Relaxed surfaces of NHf8Ga4 (P4/mmm)

Miller indices refer to the conventional cell with roughly a = 4.3 Å, c = 12.6 Å. A slab's termination, or an adsorbate's site, needn't be the most stable one. Unless it was free, the lattice is the bulk crystal's, which may come from another functional.

A (001) slab (4 Ga, 8 Hf and 1 N atoms), relaxed in r2SCAN with the first 4 atoms held:
13
Lattice="4.3273 0 0 0 4.3273 0 0 0 25.5567" pbc="T T F"
Hf 2.164 0 11.415
Hf 0 2.164 11.415
Hf 2.164 2.164 13.519
Ga 0 0 13.558
Hf 2.164 0 7.552
Hf 0 2.164 7.552
Ga 0 0 9.421
Ga 2.164 2.164 9.42
Hf 2.164 0 15.711
Hf 0 2.164 15.711
N 2.164 2.164 15.803
Ga 0 0 17.823
Hf 2.164 2.164 17.945

A (100) slab (12 Ga, 24 Hf and 3 N atoms), relaxed in r2SCAN with the first 13 atoms held:
39
Lattice="4.3273 0 0 0 12.6607 0 0 0 25.8183" pbc="T T F"
Hf 0 0 11.827
N 2.164 0 11.827
Hf 2.164 2.269 11.827
Hf 0 4.373 11.827
Ga 2.164 6.33 11.827
Hf 0 8.288 11.827
Hf 2.164 10.392 11.827
Hf 2.164 0 13.991
Ga 0 2.23 13.991
Hf 2.164 4.373 13.991
Ga 0 6.33 13.991
Hf 2.164 8.288 13.991
Ga 0 10.43 13.991
N 2.164 0 7.236
Ga 2.164 6.33 7.317
Hf 0 4.436 7.528
Hf 0 8.225 7.528
Hf 0 0 7.572
Hf 2.164 2.168 7.628
Hf 2.164 10.493 7.628
Hf 2.164 0 9.636
Ga 0 2.214 9.612
Ga 0 10.447 9.612
Hf 2.164 4.389 9.658
Ga 0 6.33 9.655
Hf 2.164 8.272 9.658
Hf 0 0 16.128
Hf 2.164 2.253 16.111
Hf 2.164 10.408 16.111
N 2.164 0 16.181
Hf 0 4.374 16.17
Ga 2.164 6.33 16.245
Hf 0 8.286 16.17
Ga 0 2.173 18.142
Ga 0 10.488 18.142
Hf 2.164 0 18.288
Hf 2.164 4.272 18.295
Hf 2.164 8.389 18.295
Ga 0 6.33 18.375

A (113) slab (20 Ga, 40 Hf and 5 N atoms), relaxed in r2SCAN with the first 26 atoms held:
65
Lattice="6.1198 0 0 3.0599 15.6384 0 0 0 26.2408" pbc="T T F"
Hf 1.53 5.812 11.126
Hf 4.59 5.812 11.126
Hf 3.06 8.413 11.123
Ga 6.12 8.444 11.145
Ga 3.06 3.329 11.216
Ga 6.12 3.329 11.216
Hf 4.59 11.148 11.216
Hf 7.65 11.148 11.216
Hf 1.53 0.846 11.305
Hf 4.59 0.846 11.305
Ga 3.06 13.852 11.286
Hf 6.12 13.883 11.309
N 3.06 10.25 12.455
Hf 1.53 4.016 13.604
Hf 4.59 4.016 13.604
Ga 3.06 6.648 13.623
Hf 6.12 6.617 13.6
Ga 3.06 1.533 13.693
Ga 6.12 1.533 13.693
Hf 4.59 9.352 13.693
Hf 7.65 9.352 13.693
Hf 3.06 12.087 13.786
Ga 6.12 12.056 13.764
Hf 4.59 14.688 13.783
Hf 7.65 14.688 13.783
N 6.12 8.454 14.932
N 3.06 13.925 7.755
Ga 6.12 5.152 8.54
Ga 3.06 5.135 8.574
Hf 4.618 12.947 8.603
Hf 7.621 12.947 8.603
Hf 6.12 0.049 8.713
Hf 1.487 7.554 8.718
Hf 4.633 7.554 8.718
Ga 3.06 10.257 8.735
Hf 6.12 10.27 8.67
Ga 3.06 0.052 8.905
Hf 1.499 2.79 8.894
Hf 4.621 2.79 8.894
N 6.12 12.075 9.943
Hf 1.508 2.234 16.072
Hf 4.612 2.234 16.072
Hf 3.06 4.863 16.06
Ga 3.06 15.37 16.143
Ga 6.12 4.883 16.175
Hf 1.54 7.548 16.162
Hf 4.58 7.548 16.162
Hf 6.12 10.298 16.248
Ga 6.12 15.372 16.173
Ga 3.06 10.235 16.271
Hf 4.575 12.867 16.265
Hf 7.664 12.867 16.265
N 3.06 6.622 17.442
Hf 1.506 0.335 18.473
Hf 4.614 0.335 18.473
Ga 3.06 3.065 18.534
Hf 6.12 3.111 18.535
Hf 1.545 5.768 18.72
Hf 4.575 5.768 18.72
Hf 3.06 8.419 18.729
Ga 6.12 8.425 18.677
Hf 4.541 11.146 18.666
Hf 7.698 11.146 18.666
Ga 3.06 13.587 18.824
Ga 6.12 13.602 18.776

A (112) slab (16 Ga, 32 Hf and 4 N atoms), relaxed in r2SCAN with the first 20 atoms held:
52
Lattice="6.1198 0 0 0 14.0622 0 0 0 26.0197" pbc="T T F"
Hf 1.53 6.796 11.107
Hf 4.59 6.796 11.107
Ga 0 4.368 11.632
Ga 3.06 4.368 11.632
N 3.06 11.399 11.632
Hf 1.53 1.94 12.158
Hf 4.59 1.94 12.158
Ga 0 13.407 12.603
Hf 3.06 13.442 12.62
Hf 1.53 10.733 13.01
Hf 4.59 10.733 13.01
Hf 0 8.025 13.4
Ga 3.06 8.059 13.417
Hf 1.53 5.464 13.862
Hf 4.59 5.464 13.862
Ga 0 3.036 14.387
Ga 3.06 3.036 14.387
N 0 10.067 14.387
Hf 1.53 0.608 14.913
Hf 4.59 0.608 14.913
Ga 3.179 10.567 7.998
Hf 0.18 10.72 8.02
Hf 4.205 13.174 7.961
Hf 1.582 7.984 8.416
Hf 4.725 8.09 8.454
Ga 6.092 5.641 8.711
N 6.074 12.75 8.706
Ga 3.185 5.616 8.752
Hf 4.678 3.288 9.444
Hf 1.539 3.414 9.443
Hf 0.059 0.615 9.876
Ga 3.079 0.734 9.915
Hf 1.715 12.173 10.046
Hf 4.794 11.955 10.428
Ga 0.071 9.387 10.64
Hf 3.104 9.323 10.715
Hf 0.044 12.143 15.304
Ga 3.131 12.079 15.379
Hf 1.734 9.511 15.592
Hf 4.775 9.293 15.974
Ga 0.019 6.67 16.105
Hf 3.119 6.789 16.144
Hf 4.599 3.99 16.576
Hf 1.618 4.116 16.576
Ga 0.125 1.788 17.268
Ga 3.032 1.763 17.309
N 3.014 8.716 17.313
Hf 1.665 13.377 17.565
Hf 4.642 13.482 17.604
Hf 3.24 10.746 17.999
Ga 0.12 10.899 18.021
Hf 1.145 8.293 18.059
